Relaxed structures from a DFT study of As on N's site in GaAl7N8 (Cm)

They can include metastable forms and reference structures, such as a clean host or a free molecule. Learned potentials proposed many of the starting structures, and made any amorphous part.

A periodic cell (28 Al, 1 As, 4 Ga and 31 N atoms, charge -2), relaxed in HSE06:
64
Lattice="-5.0094 -6.2314 -5.3961 5.0094 -6.2314 5.3961 -5.0098 -6.2314 5.3975" pbc="T T T"
Al -4.978 -7.791 -2.716
Al -2.579 -6.21 -2.082
N -4.439 -6.213 -1.861
N -4.348 -9.337 -1.843
Al -2.465 -9.339 -1.771
Al -2.462 -3.13 -1.827
Ga -5.083 -9.377 -0.06
N -7.008 -9.327 -0.099
N -1.796 -3.023 -0.123
Al -0.029 -9.337 0.048
Al -4.963 -6.254 -0.011
N -1.932 -9.434 0.05
As -1.975 -6.098 0.079
Al -7.54 -10.872 0.788
Al -2.524 -10.985 0.909
N -4.414 -10.934 0.889
N 0.593 -10.889 0.907
N -4.484 -7.833 0.939
N 0.748 -4.604 0.945
N 0.648 -1.598 0.901
Al -2.617 -8.027 1.046
N 0.686 -7.857 0.959
Al -2.69 -4.176 1.193
N -6.914 -14.044 2.636
N -6.903 -10.871 2.556
Al -5.006 -14.024 2.683
Al -5.006 -10.92 2.67
N -1.892 -10.879 2.693
Al -0.007 -10.888 2.684
Al -5.037 -7.804 2.724
Al 0.015 -7.798 2.707
Al 0.045 -4.683 2.696
N -1.789 -13.907 2.758
N -1.894 -7.862 2.771
N -1.795 -4.713 2.846
Al -2.592 -15.521 3.393
N -4.302 -12.462 3.503
Al -2.417 -12.434 3.597
N -4.391 -9.373 3.572
Al -2.509 -9.388 3.628
N 0.641 -9.358 3.563
N 0.614 -6.252 3.591
Al 2.5 -6.272 3.638
N -4.393 -6.242 3.56
Al -2.482 -6.245 3.576
N -4.539 -15.552 3.674
Ga -4.735 -12.455 5.399
N -1.892 -12.466 5.409
Al -4.973 -9.367 5.383
N -1.943 -9.362 5.39
Ga -0.001 -9.322 5.409
N 3.029 -6.297 5.438
Ga 4.966 -6.266 5.404
N -1.939 -6.236 5.38
Al -0.039 -6.204 5.36
Al -2.45 -14.047 6.286
N 0.437 -10.944 6.337
Al -2.485 -7.807 6.252
N 0.517 -7.686 6.281
Al -2.391 -10.905 6.353
Al 2.436 -7.936 6.425
N -1.9 -14.016 8.084
Al -0.027 -10.888 8.141
N -1.91 -10.93 8.174

A periodic cell (28 Al, 1 As, 4 Ga and 31 N atoms, charge +6), relaxed in DD-RSH-CAM:
64
Lattice="-5.0094 -6.2314 -5.3961 5.0094 -6.2314 5.3961 -5.0098 -6.2314 5.3975" pbc="T T T"
Al -3.539 -6.241 -3.202
Al -5.157 -8.02 -2.66
N -4.817 -6.242 -1.853
N -4.371 -9.399 -1.795
Al -2.504 -9.372 -1.743
Al -2.502 -3.113 -1.742
As -1.655 -6.242 -1.447
N -6.903 -12.474 0.048
Al -4.979 -12.473 0.015
N -1.952 -12.474 0.021
Ga -4.975 -9.354 0.009
N -1.86 -9.369 0.039
N -6.907 -9.318 0.007
N -1.859 -3.114 0.039
Al 0.045 -9.369 0.052
Al -4.97 -6.24 0.066
Al 0.047 -3.115 0.052
Al -7.362 -10.851 0.81
N -4.414 -10.941 0.945
Al -2.532 -10.947 0.9
N -4.361 -7.756 0.941
N 0.673 -7.88 0.978
N 0.674 -4.604 0.98
N 0.728 -11 1.067
Al -2.561 -8.054 1.093
Al -2.561 -4.428 1.093
N 0.728 -1.483 1.067
Al -4.909 -14.107 2.695
N -1.994 -14.087 2.701
N -1.994 -10.86 2.7
Al -4.908 -10.839 2.696
Al -0.148 -10.693 2.736
Al 0.03 -7.762 2.742
Al 0.03 -4.723 2.743
N -6.993 -13.893 2.769
N -6.993 -11.055 2.768
Al -5 -7.78 2.75
N -1.876 -7.801 2.753
N -1.876 -4.682 2.753
Al -1.892 -12.473 3.582
N 0.64 -9.315 3.6
N -4.368 -6.243 3.594
Al -2.489 -6.242 3.617
N 0.613 -6.243 3.631
Al 2.504 -6.242 3.61
N -4.422 -15.613 3.655
Al -2.539 -15.601 3.653
N -4.828 -12.473 3.661
N -4.42 -9.333 3.656
Al -2.537 -9.345 3.654
N -1.897 -9.396 5.404
Ga 0.036 -9.362 5.404
Ga 4.962 -6.241 5.353
Ga -4.258 -12.473 5.478
N -2.009 -12.474 5.45
Al -2.353 -7.864 6.207
N 0.649 -10.958 6.338
N 0.595 -7.774 6.34
Al 2.477 -7.769 6.297
Al -2.428 -14.095 6.403
Al -2.428 -10.851 6.402
Al 0.009 -10.937 8.148
N -1.864 -14.057 8.157
N -1.863 -10.89 8.157

A periodic cell (28 Al, 1 As, 4 Ga and 31 N atoms, charge +5, net moment 1 μB), relaxed in DD-RSH-CAM:
64
Lattice="-5.0094 -6.2314 -5.3961 5.0094 -6.2314 5.3961 -5.0098 -6.2314 5.3975" pbc="T T T"
Al -4.999 -7.797 -2.753
Al -2.56 -6.227 -2.076
N -4.4 -9.341 -1.904
Al -2.538 -9.307 -1.858
N -4.402 -6.219 -1.805
Ga -5.112 -9.438 -0.177
N -6.898 -12.42 0.001
Al -4.999 -12.43 -0.005
N -7.031 -9.34 -0.031
N -2.026 -9.159 0.046
N -1.876 -3.12 -0.036
As -1.63 -7.309 0.308
N 0.106 -7.684 0.834
Al -2.45 -11.006 0.907
Al -7.535 -10.887 0.875
N -4.318 -10.801 0.923
N 0.595 -10.834 0.925
N 0.681 -4.584 0.904
N 0.635 -1.567 0.88
N -4.785 -7.781 0.971
Al -2.588 -4.414 1.045
Al -3.279 -8.671 1.589
Al -0.01 -4.671 2.649
N -6.896 -14.014 2.658
Al -4.99 -13.988 2.67
N -1.869 -14.033 2.655
N -6.901 -10.878 2.68
Al -5.009 -10.886 2.689
N -1.872 -10.859 2.676
Al 0.019 -10.855 2.694
N -1.906 -4.662 2.7
N -2.005 -7.867 2.771
Al -0.081 -7.769 2.758
Al -5.16 -7.672 2.902
Al -2.406 -12.466 3.463
N -4.305 -12.426 3.471
N -4.337 -9.289 3.483
N 0.595 -9.313 3.546
N -4.435 -15.538 3.582
Al -2.539 -15.537 3.577
Al 2.468 -9.342 3.585
N -4.394 -6.171 3.584
Al -2.518 -6.221 3.604
N 0.539 -6.205 3.579
Al 2.425 -6.194 3.599
Al -2.421 -9.419 3.767
Ga -4.185 -12.398 5.335
Ga -4.992 -18.667 5.408
Al -4.941 -15.605 5.357
N -2.005 -12.421 5.382
Al 0.032 -12.402 5.368
Al -4.971 -9.326 5.377
Ga 0.035 -9.286 5.397
N 3.077 -6.22 5.361
N -1.887 -9.331 5.479
Al -1.86 -14.031 6.332
N 0.619 -10.923 6.314
Al -2.487 -7.753 6.259
Al 2.527 -7.761 6.266
N 0.648 -7.71 6.303
Al -2.426 -10.809 6.405
Al -0.009 -10.879 8.125
N -1.987 -13.988 8.155
N -1.892 -10.883 8.166

A periodic cell (28 Al, 1 As, 4 Ga and 31 N atoms, charge +4), relaxed in DD-RSH-CAM:
64
Lattice="-5.0094 -6.2314 -5.3961 5.0094 -6.2314 5.3961 -5.0098 -6.2314 5.3975" pbc="T T T"
Al -4.996 -7.809 -2.737
Al -2.531 -6.254 -2.127
N -4.403 -9.354 -1.874
Al -2.536 -9.323 -1.877
N -4.384 -6.229 -1.803
Ga -5.043 -9.452 -0.097
Al -5.021 -12.461 0.005
N -6.922 -12.423 0.027
N -1.958 -12.421 -0.004
Ga -0.012 -12.433 0.023
N -6.997 -9.33 -0.016
N -2.001 -9.115 -0.023
As -1.529 -7.155 0.012
N -1.907 -3.143 -0.006
Al 0.004 -3.125 0.017
N 0.111 -7.656 0.823
Al -7.53 -10.876 0.881
N -4.384 -10.913 0.913
Al -2.526 -10.939 0.932
N 0.596 -10.823 0.916
N 0.684 -4.601 0.941
N 0.606 -1.574 0.888
N -4.759 -7.773 0.993
Al -2.603 -4.452 1.067
Al -3 -8.097 1.416
N -6.911 -14.062 2.578
Al -4.996 -14.009 2.658
N -1.864 -14.047 2.66
N -6.906 -10.881 2.674
Al -5.007 -10.895 2.694
N -1.869 -10.869 2.674
Al 0.013 -10.856 2.687
Al -0.116 -7.763 2.749
N -1.914 -4.669 2.729
Al -0.014 -4.69 2.68
N -2.003 -7.855 2.906
Al -5.127 -7.768 2.928
Al -2.394 -12.47 3.439
N -4.277 -12.446 3.462
N 0.598 -9.313 3.531
N -4.427 -15.553 3.587
Al -2.526 -15.54 3.595
N -4.421 -9.36 3.609
Al 2.468 -9.361 3.599
N -4.403 -6.208 3.588
N 0.541 -6.225 3.591
Al 2.427 -6.209 3.618
Al -2.52 -9.431 3.718
Al -2.521 -6.211 3.66
Ga -4.116 -12.399 5.34
Al -4.977 -15.59 5.358
N -1.998 -12.428 5.38
Al 0.025 -12.398 5.36
N -1.912 -9.359 5.438
Ga 0.007 -9.302 5.375
Al -2.514 -7.783 6.219
N 0.599 -10.935 6.321
Al 2.514 -7.767 6.273
N 0.637 -7.747 6.295
Al -1.86 -14.026 6.351
Al -2.421 -10.805 6.41
Al -0.015 -10.903 8.137
N -1.968 -14.005 8.176
N -1.893 -10.906 8.166

A periodic cell (28 Al, 1 As, 4 Ga and 31 N atoms, charge +3, net moment 3 μB), relaxed in DD-RSH-CAM:
64
Lattice="-5.0094 -6.2314 -5.3961 5.0094 -6.2314 5.3961 -5.0098 -6.2314 5.3975" pbc="T T T"
Al -5.038 -7.837 -2.725
Al -2.703 -6.231 -2.278
N -4.391 -9.343 -1.84
Al -2.511 -9.345 -1.803
N -4.489 -6.231 -1.828
Ga -5.031 -9.382 -0.034
N -1.909 -9.383 0.004
N -6.953 -9.336 -0.002
As -1.787 -6.231 -0.023
N -1.909 -3.08 0.004
Al -7.521 -10.884 0.838
Al -2.517 -10.964 0.892
N -4.398 -10.936 0.909
N 0.616 -10.876 0.915
N 0.667 -7.858 0.947
N -4.456 -7.777 0.937
N 0.667 -4.604 0.947
N 0.616 -1.586 0.915
Al -2.679 -8.173 1.138
Al -2.679 -4.29 1.138
N -6.912 -14.037 2.654
Al -5 -14.022 2.682
N -1.906 -14.041 2.678
N -6.912 -10.888 2.654
Al -5 -10.903 2.682
N -1.906 -10.884 2.678
Al -0.029 -10.857 2.671
Al 0.008 -7.791 2.712
Al 0.008 -4.671 2.712
Al -5.038 -7.78 2.756
N -1.906 -7.826 2.752
N -1.906 -4.636 2.752
N -4.329 -12.462 3.503
Al -2.413 -12.463 3.527
N -4.429 -15.566 3.601
Al -2.532 -15.531 3.645
N -4.429 -9.358 3.601
Al -2.532 -9.394 3.645
N 0.618 -9.35 3.556
Al 2.498 -9.349 3.594
N -4.39 -6.231 3.564
Al -2.51 -6.231 3.6
N 0.573 -6.231 3.588
Al 2.476 -6.231 3.598
Al -5.001 -15.582 5.402
Ga -4.355 -12.462 5.39
N -1.965 -12.462 5.406
Al -0.012 -12.462 5.403
N -1.944 -9.357 5.395
Al -5.001 -9.343 5.402
Ga -0.021 -9.311 5.362
Ga -5.007 -6.231 5.395
N -1.915 -6.231 5.394
Al -0.009 -6.231 5.388
N 3.065 -6.231 5.379
Al -2.511 -7.809 6.234
N 0.553 -10.916 6.333
N 0.611 -7.757 6.305
Al 2.493 -7.73 6.288
Al -2.429 -14.07 6.36
Al -2.429 -10.854 6.36
N -1.902 -14.02 8.134
N -1.902 -10.905 8.134
Al -0.029 -10.913 8.152

A periodic cell (28 Al, 1 As, 4 Ga and 31 N atoms, charge +2, net moment 2 μB), relaxed in DD-RSH-CAM:
64
Lattice="-5.0094 -6.2314 -5.3961 5.0094 -6.2314 5.3961 -5.0098 -6.2314 5.3975" pbc="T T T"
Al -5.03 -7.824 -2.73
Al -2.641 -6.231 -2.22
N -4.484 -6.231 -1.852
N -4.385 -9.339 -1.844
Al -2.503 -9.329 -1.809
Al -2.503 -3.133 -1.809
As -1.898 -6.231 -0.055
Ga -5.024 -9.371 -0.029
N -1.91 -9.364 0.012
N -6.951 -9.317 0.001
Al -5.009 -6.231 -0.007
N -1.91 -3.098 0.012
Al -7.519 -10.874 0.831
Al -2.514 -10.953 0.89
N -4.394 -10.936 0.906
N 0.612 -10.869 0.902
N 0.667 -7.851 0.948
N -4.447 -7.776 0.946
N 0.667 -4.61 0.948
N 0.612 -1.593 0.902
Al -2.645 -8.117 1.158
Al -2.645 -4.345 1.158
N -6.914 -14.054 2.605
N -6.914 -10.871 2.605
Al -5.013 -14.02 2.675
N -1.906 -14.038 2.674
Al -5.013 -10.905 2.675
N -1.907 -10.886 2.674
Al -0.021 -10.869 2.667
Al 0.003 -7.793 2.716
Al 0.003 -4.669 2.716
Al -5.04 -7.783 2.753
N -1.904 -7.846 2.799
N -1.904 -4.616 2.799
N -4.323 -12.462 3.5
Al -2.415 -12.462 3.532
N -4.431 -15.56 3.6
N -4.431 -9.365 3.6
N 0.624 -9.354 3.552
N -4.385 -6.231 3.56
Al -2.499 -6.231 3.608
N 0.573 -6.231 3.592
Al 2.475 -6.231 3.602
Al -2.529 -15.523 3.651
Al -2.529 -9.402 3.651
Al -5.004 -15.573 5.4
Ga -4.461 -12.462 5.386
N -1.944 -12.463 5.401
Al -5.004 -9.352 5.4
N -1.942 -9.376 5.398
Ga -0.015 -9.323 5.367
Ga -5.009 -6.231 5.393
N -1.915 -6.231 5.397
Al -0.01 -6.231 5.392
N 3.063 -6.231 5.381
Al -2.51 -7.819 6.227
N 0.563 -10.918 6.342
N 0.615 -7.757 6.302
Al 2.495 -7.741 6.286
Al -2.432 -14.052 6.359
Al -2.432 -10.873 6.358
N -1.905 -14.018 8.141
N -1.905 -10.907 8.141
Al -0.03 -10.91 8.149

A periodic cell (28 Al, 1 As, 4 Ga and 31 N atoms, charge +1, net moment 1 μB), relaxed in DD-RSH-CAM:
64
Lattice="-5.0094 -6.2314 -5.3961 5.0094 -6.2314 5.3961 -5.0098 -6.2314 5.3975" pbc="T T T"
Al -5.025 -7.818 -2.723
Al -2.613 -6.232 -2.168
N -4.382 -9.338 -1.839
Al -2.493 -9.336 -1.797
N -4.475 -6.231 -1.847
Al -2.494 -3.127 -1.797
Ga -5.026 -9.372 -0.021
N -1.911 -9.435 0.014
N -6.958 -9.319 -0.004
Al -0.008 -9.349 0.006
Al -4.986 -6.232 0.007
As -1.941 -6.233 -0.009
Al -0.006 -3.111 0.007
N -1.909 -3.028 0.013
Al -7.521 -10.878 0.834
Al -2.515 -10.961 0.894
N -4.402 -10.945 0.909
N 0.613 -10.874 0.905
N 0.667 -7.853 0.947
N -4.452 -7.795 0.95
N 0.672 -4.603 0.95
N 0.614 -1.587 0.906
Al -2.603 -8.092 1.086
Al -2.595 -4.37 1.087
N -6.913 -14.057 2.602
N -6.913 -10.869 2.602
Al -5.016 -14.017 2.681
N -1.905 -14.029 2.684
Al -5.017 -10.908 2.681
N -1.905 -10.897 2.684
Al -0.016 -10.876 2.673
Al -5.032 -7.79 2.741
Al -0.002 -7.799 2.713
Al 0 -4.662 2.714
N -1.906 -7.858 2.787
N -1.904 -4.605 2.788
N -4.326 -12.462 3.511
N -4.436 -15.558 3.605
Al -2.532 -15.527 3.64
Al -2.421 -12.463 3.556
N -4.436 -9.367 3.605
Al -2.532 -9.399 3.64
N 0.627 -9.355 3.556
N -4.386 -6.231 3.556
Al -2.495 -6.232 3.583
N 0.573 -6.231 3.589
Al 2.481 -6.231 3.602
Ga -4.546 -12.457 5.395
N -1.923 -12.462 5.408
N -1.945 -9.374 5.392
Ga -0.014 -9.323 5.374
N -1.918 -6.231 5.384
Al -0.015 -6.231 5.39
N 3.06 -6.231 5.383
Al -2.51 -7.816 6.23
Al -2.437 -14.045 6.349
N 0.565 -10.901 6.344
N 0.608 -7.75 6.305
Al 2.494 -7.733 6.29
Al -2.436 -10.878 6.35
N -1.904 -14.015 8.133
N -1.901 -10.91 8.133
Al -0.02 -10.905 8.137
Ga -0.004 -12.462 10.786

A periodic cell (28 Al, 1 As, 4 Ga and 31 N atoms), relaxed in DD-RSH-CAM:
64
Lattice="-5.0094 -6.2314 -5.3961 5.0094 -6.2314 5.3961 -5.0098 -6.2314 5.3975" pbc="T T T"
Al -5.032 -7.817 -2.727
Al -2.632 -6.231 -2.134
N -4.5 -6.231 -1.873
N -4.382 -9.337 -1.839
Al -2.492 -9.33 -1.794
Al -2.492 -3.132 -1.794
Ga -5.032 -9.375 -0.019
N -1.912 -9.43 0.019
N -6.958 -9.328 -0.011
Al -0.002 -9.328 0.016
Al -4.939 -6.231 0.008
As -1.913 -6.231 -0.015
Al -0.002 -3.134 0.016
N -1.912 -3.032 0.018
Al -7.522 -10.88 0.836
Al -2.516 -10.953 0.9
N -4.403 -10.949 0.91
N 0.611 -10.872 0.899
N 0.611 -1.591 0.9
N 0.715 -7.864 0.955
N -4.473 -7.814 0.964
N 0.715 -4.598 0.956
Al -2.617 -8.057 1.065
Al -2.617 -4.405 1.065
N -6.914 -14.051 2.601
N -6.914 -10.874 2.601
Al -5.01 -13.999 2.691
N -1.903 -14.035 2.683
Al -5.009 -10.926 2.692
N -1.903 -10.89 2.683
Al -0.022 -10.877 2.669
Al -5.038 -7.799 2.745
Al 0.007 -7.799 2.694
Al 0.007 -4.663 2.695
N -1.906 -7.856 2.778
N -1.906 -4.606 2.778
N -4.281 -12.463 3.501
N -4.437 -15.553 3.609
Al -2.533 -15.531 3.633
Al -2.409 -12.463 3.573
N -4.437 -9.373 3.61
Al -2.533 -9.394 3.633
N 0.627 -9.357 3.557
N -4.387 -6.231 3.553
Al -2.492 -6.231 3.572
N 0.571 -6.231 3.59
Al 2.478 -6.231 3.604
Ga -4.664 -12.462 5.396
N -1.875 -12.462 5.409
N -1.948 -9.366 5.385
Ga -0.023 -9.318 5.377
N -1.921 -6.231 5.377
Al -0.018 -6.231 5.389
N 3.055 -6.231 5.389
Al -2.513 -7.814 6.232
Al -2.425 -14.034 6.342
Al -2.425 -10.89 6.342
N 0.606 -7.745 6.306
Al 2.493 -7.741 6.296
N 0.536 -10.879 6.36
N -1.903 -14.015 8.144
N -1.903 -10.909 8.145
Al -0.029 -10.895 8.141
Ga -0.007 -12.463 10.785

A periodic cell (28 Al, 1 As, 4 Ga and 31 N atoms, charge -1, net moment 1 μB), relaxed in DD-RSH-CAM:
64
Lattice="-5.0094 -6.2314 -5.3961 5.0094 -6.2314 5.3961 -5.0098 -6.2314 5.3975" pbc="T T T"
Al -5.024 -7.813 -2.722
Al -2.605 -6.245 -2.101
N -4.471 -6.242 -1.87
N -4.374 -9.338 -1.838
Al -2.475 -9.334 -1.813
Al -2.483 -3.13 -1.784
N -1.847 -9.446 -0.061
N -1.969 -12.433 0.018
Ga -0.023 -12.448 -0.003
Ga -5.028 -9.375 -0.007
N -6.959 -9.334 -0.01
As -1.955 -6.328 0.046
Al -4.95 -6.224 -0.001
Al -0.014 -3.131 0.029
N -1.922 -3.037 0.031
Al -7.511 -10.886 0.848
N -4.444 -10.977 0.898
N 0.629 -10.871 0.901
N 0.602 -1.585 0.902
Al -2.541 -10.866 0.952
N 0.732 -7.864 0.95
N -4.531 -7.785 0.952
N 0.698 -4.604 0.955
Al -2.615 -4.43 1.05
Al -2.668 -8.22 1.154
N -6.908 -14.054 2.576
N -6.915 -10.882 2.621
Al -5.007 -14.004 2.678
N -1.898 -14.042 2.686
N -1.849 -10.954 2.717
Al -5.01 -10.916 2.687
Al 0.002 -10.893 2.674
Al -5.043 -7.803 2.743
Al 0.028 -7.789 2.696
Al 0.011 -4.664 2.699
N -1.842 -7.8 2.821
N -1.9 -4.603 2.772
N -4.292 -12.464 3.5
Al -2.562 -9.394 3.519
N -4.414 -15.554 3.587
Al -2.522 -15.537 3.628
Al -2.413 -12.477 3.582
N -4.487 -9.374 3.639
N 0.643 -9.36 3.553
N -4.389 -6.228 3.554
Al -2.484 -6.224 3.574
N 0.594 -6.22 3.591
Al 2.489 -6.212 3.619
N -1.977 -9.368 5.337
Al -4.989 -15.562 5.395
Ga -4.705 -12.469 5.395
N -1.885 -12.462 5.406
Ga -0.05 -9.319 5.356
N -1.928 -6.228 5.379
Al -0.026 -6.243 5.376
Al -2.521 -7.82 6.207
Al -2.411 -14.029 6.344
Al -2.44 -10.887 6.311
N 0.531 -10.871 6.346
N 0.601 -7.753 6.294
Al 2.49 -7.73 6.298
N -1.901 -10.912 8.111
Al -0.028 -10.895 8.127
N -1.91 -14.008 8.158

A periodic cell (28 Al, 1 As, 4 Ga and 31 N atoms, charge -2), relaxed in DD-RSH-CAM:
64
Lattice="-5.0094 -6.2314 -5.3961 5.0094 -6.2314 5.3961 -5.0098 -6.2314 5.3975" pbc="T T T"
Al -4.98 -7.792 -2.716
Al -2.583 -6.21 -2.087
N -4.442 -6.213 -1.863
N -4.349 -9.337 -1.845
Al -2.468 -9.339 -1.772
Al -2.462 -3.129 -1.827
Ga -5.081 -9.377 -0.058
N -7.007 -9.327 -0.095
N -1.798 -3.021 -0.122
Al -0.029 -9.337 0.047
Al -4.964 -6.253 -0.009
N -1.934 -9.435 0.051
As -1.97 -6.102 0.076
Al -7.54 -10.871 0.789
Al -2.524 -10.985 0.908
N -4.414 -10.936 0.89
N 0.594 -10.886 0.909
N -4.483 -7.832 0.942
N 0.749 -4.601 0.948
N 0.647 -1.599 0.902
Al -2.619 -8.031 1.049
N 0.689 -7.86 0.961
Al -2.688 -4.178 1.193
N -6.916 -14.043 2.632
N -6.904 -10.872 2.556
Al -5.007 -14.023 2.682
Al -5.005 -10.922 2.67
N -1.892 -10.878 2.692
Al -0.007 -10.886 2.683
Al -5.037 -7.803 2.724
Al 0.015 -7.799 2.706
Al 0.044 -4.684 2.697
N -1.791 -13.91 2.756
N -1.895 -7.864 2.772
N -1.796 -4.711 2.847
Al -2.591 -15.522 3.398
N -4.297 -12.463 3.499
Al -2.414 -12.435 3.593
N -4.392 -9.374 3.571
Al -2.509 -9.388 3.629
N 0.641 -9.358 3.562
N 0.613 -6.252 3.592
Al 2.499 -6.27 3.637
N -4.392 -6.242 3.558
Al -2.481 -6.244 3.577
N -4.54 -15.552 3.673
Ga -4.718 -12.455 5.398
N -1.897 -12.466 5.409
Al -4.974 -9.366 5.383
N -1.945 -9.362 5.389
Ga -0.003 -9.322 5.409
N 3.028 -6.293 5.436
Ga 4.968 -6.264 5.404
N -1.94 -6.237 5.381
Al -0.039 -6.206 5.363
Al -2.45 -14.049 6.289
N 0.437 -10.943 6.339
Al -2.488 -7.808 6.251
N 0.518 -7.686 6.283
Al -2.393 -10.902 6.353
Al 2.437 -7.932 6.422
N -1.899 -14.015 8.086
Al -0.029 -10.888 8.14
N -1.91 -10.928 8.173

A periodic cell (28 Al, 1 As, 4 Ga and 31 N atoms, charge +1, net moment 1 μB), relaxed in DD-RSH-CAM:
64
Lattice="-5.0094 -6.2314 -5.3961 5.0094 -6.2314 5.3961 -5.0098 -6.2314 5.3975" pbc="T T T"
Al -5.035 -7.823 -2.732
Al -2.657 -6.233 -2.181
N -4.507 -6.232 -1.873
N -4.384 -9.336 -1.84
Al -2.5 -9.325 -1.806
Al -2.501 -3.139 -1.807
As -1.865 -6.238 -0.062
Ga -5.034 -9.375 -0.025
N -1.913 -9.354 0.017
N -6.956 -9.327 -0.006
Al 0.012 -9.322 0.012
Al -4.972 -6.234 -0.004
N -1.911 -3.108 0.017
Al -7.522 -10.877 0.836
N -4.396 -10.94 0.903
Al -2.515 -10.941 0.896
N 0.608 -10.868 0.897
N 0.609 -1.593 0.898
N 0.707 -7.856 0.954
N -4.481 -7.799 0.962
N 0.712 -4.6 0.958
Al -2.665 -8.062 1.131
Al -2.656 -4.397 1.133
N -6.912 -14.049 2.606
N -6.913 -10.878 2.606
Al -5.002 -14.003 2.683
N -1.902 -14.046 2.674
Al -5.003 -10.924 2.683
N -1.903 -10.88 2.674
Al -0.026 -10.872 2.664
Al 0.011 -7.796 2.7
Al 0.014 -4.666 2.701
Al -5.049 -7.793 2.755
N -1.905 -7.844 2.786
N -1.902 -4.62 2.787
N -4.275 -12.463 3.487
N -4.434 -15.557 3.604
Al -2.531 -15.529 3.641
Al -2.404 -12.463 3.551
N -4.434 -9.37 3.605
Al -2.531 -9.397 3.641
N 0.625 -9.358 3.555
N -4.386 -6.232 3.558
Al -2.495 -6.233 3.6
N 0.571 -6.232 3.592
Al 2.473 -6.232 3.604
Ga -4.592 -12.456 5.383
N -1.895 -12.462 5.403
Al -4.996 -9.37 5.41
N -1.942 -9.367 5.389
Ga -0.021 -9.322 5.37
N -1.917 -6.232 5.391
Al -0.011 -6.232 5.39
N 3.059 -6.231 5.387
Al -2.511 -7.818 6.231
Al -2.426 -14.038 6.346
Al -2.424 -10.886 6.347
N 0.614 -7.755 6.299
Al 2.495 -7.752 6.292
N 0.539 -10.9 6.355
N -1.908 -14.019 8.15
N -1.905 -10.908 8.149
Al -0.036 -10.903 8.151
Ga -0.002 -12.462 10.788

A periodic cell (28 Al, 4 Ga and 32 N atoms), relaxed in HSE06:
64
Lattice="-5.0094 -6.2314 -5.3961 5.0094 -6.2314 5.3961 -5.0098 -6.2314 5.3975" pbc="T T T"
Al -5.015 -7.793 -2.722
N -4.395 -9.348 -1.862
Al -2.496 -9.342 -1.829
N -4.433 -6.232 -1.829
Al -2.526 -6.234 -1.834
Al -2.497 -3.117 -1.828
N -6.977 -9.348 -0.027
Ga -5.025 -9.347 -0.028
N -1.913 -9.348 -0.024
N -1.965 -6.231 -0.022
N -1.913 -3.115 -0.025
Al -7.525 -10.909 0.877
N -4.409 -10.934 0.894
Al -2.513 -10.901 0.88
N 0.6 -10.878 0.893
N -4.408 -7.761 0.894
Al -2.512 -7.793 0.88
N 0.602 -7.819 0.893
Al -2.512 -4.669 0.88
N 0.602 -4.645 0.893
N 0.6 -1.587 0.892
N -6.917 -14.009 2.679
Al -5.015 -14.02 2.676
N -1.908 -14.025 2.676
N -6.917 -10.908 2.672
Al -5.015 -10.906 2.675
N -1.908 -10.901 2.676
Al -0.006 -10.903 2.675
Al -5.016 -7.786 2.675
N -1.908 -7.793 2.676
Al -0.006 -7.79 2.673
N -1.907 -4.67 2.676
Al -0.005 -4.673 2.673
N -4.395 -12.463 3.534
N 0.613 -9.347 3.534
N -4.396 -6.231 3.536
N -4.428 -15.579 3.572
Al -2.523 -15.58 3.565
Al -2.496 -12.463 3.569
N -4.428 -9.346 3.571
Al -2.523 -9.347 3.566
Al -2.497 -6.231 3.57
N 0.583 -6.232 3.571
Al 2.489 -6.231 3.564
Al -5.015 -15.579 5.374
Ga -5.023 -12.463 5.368
N -1.912 -12.462 5.373
Al -0.002 -12.463 5.373
Al -5.015 -9.348 5.374
N -1.967 -9.347 5.369
Ga -0.015 -9.347 5.369
N -1.915 -6.233 5.375
Al -0.006 -6.232 5.373
N 3.041 -6.231 5.369
Al -2.512 -14.016 6.275
Al -2.511 -10.908 6.277
N 0.601 -10.933 6.29
Al -2.514 -7.787 6.279
N 0.601 -7.76 6.29
Al 2.497 -7.793 6.276
N -1.909 -14.018 8.072
N -1.909 -10.906 8.073
Al -0.007 -10.907 8.071
Ga -0.017 -12.464 10.765

A periodic cell (28 Al, 4 Ga and 32 N atoms), relaxed in DD-RSH-CAM:
64
Lattice="-5.0094 -6.2314 -5.3961 5.0094 -6.2314 5.3961 -5.0098 -6.2314 5.3975" pbc="T T T"
Al -4.996 -7.794 -2.688
Al -7.514 -9.349 -1.793
N -4.374 -9.349 -1.829
Al -2.475 -9.345 -1.796
N -4.409 -6.234 -1.796
Al -2.504 -6.235 -1.794
Al -2.478 -3.118 -1.794
N -6.907 -12.465 0.012
Al -4.996 -12.465 0.011
N -1.948 -12.464 0.005
N -1.896 -9.352 0.01
N -6.962 -9.347 0.009
Ga -5.009 -9.347 0.006
Al -4.99 -6.234 0.009
N -1.944 -6.232 0.005
N -1.896 -3.117 0.011
Al -7.502 -10.907 0.914
N -4.388 -10.936 0.927
Al -2.493 -10.906 0.915
N 0.622 -10.879 0.928
N -4.378 -7.76 0.928
Al -2.484 -7.792 0.909
N 0.623 -7.82 0.931
Al -2.491 -4.674 0.911
N 0.623 -4.644 0.927
N 0.621 -1.59 0.927
N -6.899 -14.015 2.705
Al -4.997 -14.019 2.708
N -1.89 -14.029 2.709
N -6.901 -10.913 2.711
Al -4.998 -10.913 2.707
N -1.893 -10.906 2.712
Al 0.009 -10.906 2.707
Al -5.002 -7.786 2.704
N -1.896 -7.795 2.708
Al 0.011 -7.795 2.714
N -1.891 -4.667 2.708
Al 0.012 -4.671 2.706
N -4.41 -15.581 3.603
N -4.375 -12.466 3.568
Al -2.481 -12.468 3.606
N 0.633 -9.352 3.566
N -4.412 -9.347 3.599
Al -2.506 -9.348 3.597
N -4.375 -6.233 3.563
Al -2.476 -6.23 3.601
N 0.599 -6.231 3.603
Al 2.505 -6.234 3.599
Al -4.995 -15.581 5.409
Ga -5.003 -12.462 5.402
N -1.891 -12.467 5.41
N -1.951 -9.351 5.401
Al -4.995 -9.349 5.405
Ga 0.003 -9.348 5.401
Ga -5.005 -6.235 5.4
Al -2.496 -14.021 6.31
Al -2.495 -10.911 6.309
N 0.623 -10.936 6.323
Al -2.494 -7.791 6.309
N 0.62 -7.761 6.324
Al 2.515 -7.791 6.309
N -1.897 -14.019 8.103
N -1.891 -10.911 8.106
Al 0.012 -10.908 8.101
